Relaxed structures from a DFT study of gaseous MnMe; name: methylmanganese

They can include metastable forms and fragments. An ion may have rearranged or come apart. Learned potentials proposed many of the starting structures.

The neutral form of MnMe (1 C, 3 H and 1 Mn atoms, septet), relaxed in ωB97X-D3(BJ):
5
pbc="F F F"
Mn -0.776 0.509 -1.703
C 0.072 -0.047 0.159
H 0.169 -1.136 0.251
H 1.074 0.379 0.291
H -0.539 0.296 1.002

The cation of MnMe (1 C, 3 H and 1 Mn atoms, charge +1, sextet), relaxed in ωB97X-D3(BJ):
5
pbc="F F F"
Mn -0.715 0.473 -1.593
C 0.075 -0.049 0.167
H 0.153 -1.138 0.206
H 1.065 0.404 0.255
H -0.578 0.311 0.965

The anion of MnMe (1 C, 3 H and 1 Mn atoms, charge -1, sextet), relaxed in ωB97X-D3(BJ):
5
pbc="F F F"
Mn -1.786 -0.273 0.799
C 0.173 0.026 -0.077
H 0.75 0.786 0.474
H 0.764 -0.903 -0.072
H 0.1 0.364 -1.123
